Relaxed surfaces of Si (Fd-3m)

Miller indices refer to the conventional cell with roughly a = 5.4 Å. A slab's termination, or an adsorbate's site, needn't be the most stable one. Unless it was free, the lattice is the bulk crystal's, which may come from another functional.

A (100) slab (Si16), relaxed in r2SCAN:
16
Lattice="3.8496 0 0 0 7.6992 0 0 0 23.2473" pbc="T T F"
Si 3.833 0.342 6.771
Si 3.833 5.878 7.497
Si 1.908 0.754 8.112
Si 1.908 4.841 8.293
Si 1.908 2.734 9.426
Si 1.908 6.776 9.755
Si 3.833 2.745 10.825
Si 3.833 6.712 11.088
Si 3.833 4.658 12.188
Si 3.833 0.953 12.429
Si 1.908 4.742 13.515
Si 1.908 0.918 13.825
Si 1.908 6.55 15.032
Si 1.908 2.926 15.103
Si 3.833 4.007 15.819
Si 3.833 6.214 16.399

A (100) slab with CO added as an adsorbate (COSi32), relaxed in r2SCAN with the first 16 atoms held:
34
Lattice="7.6992 0 0 0 7.6992 0 0 0 23.2473" pbc="T T F"
Si 3.833 0.342 5.521
Si 7.683 0.342 5.521
Si 3.833 5.878 6.247
Si 7.683 5.878 6.247
Si 1.908 0.754 6.862
Si 5.758 0.754 6.862
Si 1.908 4.841 7.043
Si 5.758 4.841 7.043
Si 1.908 2.734 8.176
Si 5.758 2.734 8.176
Si 1.908 6.776 8.505
Si 5.758 6.776 8.505
Si 3.833 2.745 9.575
Si 7.683 2.745 9.575
Si 3.833 6.712 9.838
Si 7.683 6.712 9.838
Si 3.833 4.669 10.945
Si 7.683 4.656 10.93
Si 7.683 0.941 11.178
Si 3.833 0.954 11.185
Si 1.905 4.672 12.264
Si 5.761 4.671 12.264
Si 1.901 0.951 12.583
Si 5.765 0.951 12.583
Si 2.013 6.54 13.711
Si 5.653 6.54 13.71
Si 1.786 2.945 13.885
Si 5.879 2.945 13.885
Si 3.832 3.828 14.548
Si 7.683 5.768 14.713
Si 3.834 6.066 15.16
Si 7.682 3.441 15.396
C 7.669 6.692 16.318
O 7.658 7.289 17.286

A (100) slab with CO added as an adsorbate (COSi32), relaxed in r2SCAN with the first 16 atoms held:
34
Lattice="7.6992 0 0 0 7.6992 0 0 0 23.2473" pbc="T T F"
Si 3.833 0.342 5.521
Si 7.683 0.342 5.521
Si 3.833 5.878 6.247
Si 7.683 5.878 6.247
Si 1.908 0.754 6.862
Si 5.758 0.754 6.862
Si 1.908 4.841 7.043
Si 5.758 4.841 7.043
Si 1.908 2.734 8.176
Si 5.758 2.734 8.176
Si 1.908 6.776 8.505
Si 5.758 6.776 8.505
Si 3.833 2.745 9.575
Si 7.683 2.745 9.575
Si 3.833 6.712 9.838
Si 7.683 6.712 9.838
Si 3.835 4.654 10.934
Si 7.686 4.67 10.937
Si 3.831 0.937 11.182
Si 7.682 0.956 11.184
Si 1.911 4.672 12.27
Si 5.761 4.673 12.267
Si 1.91 0.937 12.587
Si 5.754 0.937 12.583
Si 1.801 6.55 13.75
Si 5.855 6.55 13.747
Si 2.017 2.928 13.879
Si 5.649 2.928 13.876
Si 3.828 5.683 14.515
Si 7.683 3.819 14.577
Si 7.677 6.062 15.201
Si 3.832 3.494 15.307
C 2.076 0.756 16.925
O 2.696 0.232 17.709

A (100) slab (Si32), relaxed in r2SCAN with the first 16 atoms held:
32
Lattice="7.6992 0 0 0 7.6992 0 0 0 23.2473" pbc="T T F"
Si 3.833 0.342 5.521
Si 7.683 0.342 5.521
Si 3.833 5.878 6.247
Si 7.683 5.878 6.247
Si 1.908 0.754 6.862
Si 5.758 0.754 6.862
Si 1.908 4.841 7.043
Si 5.758 4.841 7.043
Si 1.908 2.734 8.176
Si 5.758 2.734 8.176
Si 1.908 6.776 8.505
Si 5.758 6.776 8.505
Si 3.833 2.745 9.575
Si 7.683 2.745 9.575
Si 3.833 6.712 9.838
Si 7.683 6.712 9.838
Si 3.833 4.67 10.936
Si 7.683 4.654 10.933
Si 7.683 0.937 11.182
Si 3.833 0.956 11.184
Si 1.908 4.673 12.267
Si 5.758 4.672 12.267
Si 1.906 0.937 12.585
Si 5.761 0.937 12.585
Si 2.01 6.548 13.749
Si 5.657 6.548 13.748
Si 1.798 2.93 13.878
Si 5.867 2.93 13.878
Si 7.683 5.677 14.514
Si 3.833 3.828 14.574
Si 3.834 6.067 15.205
Si 7.682 3.489 15.313

A (100) slab with H added as an adsorbate (HSi32, net moment 1 μB), relaxed in r2SCAN with the first 16 atoms held:
33
Lattice="7.6992 0 0 0 7.6992 0 0 0 23.2473" pbc="T T F"
Si 3.833 0.342 5.521
Si 7.683 0.342 5.521
Si 3.833 5.878 6.247
Si 7.683 5.878 6.247
Si 1.908 0.754 6.862
Si 5.758 0.754 6.862
Si 1.908 4.841 7.043
Si 5.758 4.841 7.043
Si 1.908 2.734 8.176
Si 5.758 2.734 8.176
Si 1.908 6.776 8.505
Si 5.758 6.776 8.505
Si 3.833 2.745 9.575
Si 7.683 2.745 9.575
Si 3.833 6.712 9.838
Si 7.683 6.712 9.838
Si 7.682 4.654 10.928
Si 3.832 4.667 10.959
Si 7.682 0.945 11.177
Si 3.833 0.954 11.171
Si 1.891 4.712 12.273
Si 5.773 4.71 12.271
Si 1.911 0.924 12.57
Si 5.755 0.922 12.569
Si 5.716 6.548 13.75
Si 1.865 2.921 13.847
Si 5.803 2.919 13.846
Si 1.951 6.55 13.753
Si 3.835 3.902 14.585
Si 7.683 3.661 15.016
Si 7.682 6.054 14.954
Si 3.835 6.129 15.138
H 7.674 6.606 16.339

A (100) slab with H added as an adsorbate (HSi32, net moment 1 μB), relaxed in r2SCAN with the first 16 atoms held:
33
Lattice="7.6992 0 0 0 7.6992 0 0 0 23.2473" pbc="T T F"
Si 3.833 0.342 5.521
Si 7.683 0.342 5.521
Si 3.833 5.878 6.247
Si 7.683 5.878 6.247
Si 1.908 0.754 6.862
Si 5.758 0.754 6.862
Si 1.908 4.841 7.043
Si 5.758 4.841 7.043
Si 1.908 2.734 8.176
Si 5.758 2.734 8.176
Si 1.908 6.776 8.505
Si 5.758 6.776 8.505
Si 3.833 2.745 9.575
Si 7.683 2.745 9.575
Si 3.833 6.712 9.838
Si 7.683 6.712 9.838
Si 3.957 4.692 10.896
Si 0.145 4.621 10.987
Si 7.598 0.945 11.166
Si 3.715 0.959 11.179
Si 5.888 4.637 12.264
Si 2.138 4.654 12.327
Si 5.642 0.881 12.521
Si 1.762 0.966 12.606
Si 1.891 6.575 13.647
Si 5.429 2.868 13.745
Si 5.497 6.522 13.719
Si 3.284 3.746 14.264
Si 7.559 5.777 14.442
Si 1.578 2.231 14.636
Si 7.348 3.544 14.901
Si 3.647 5.962 15.116
H 1.655 1.233 15.751
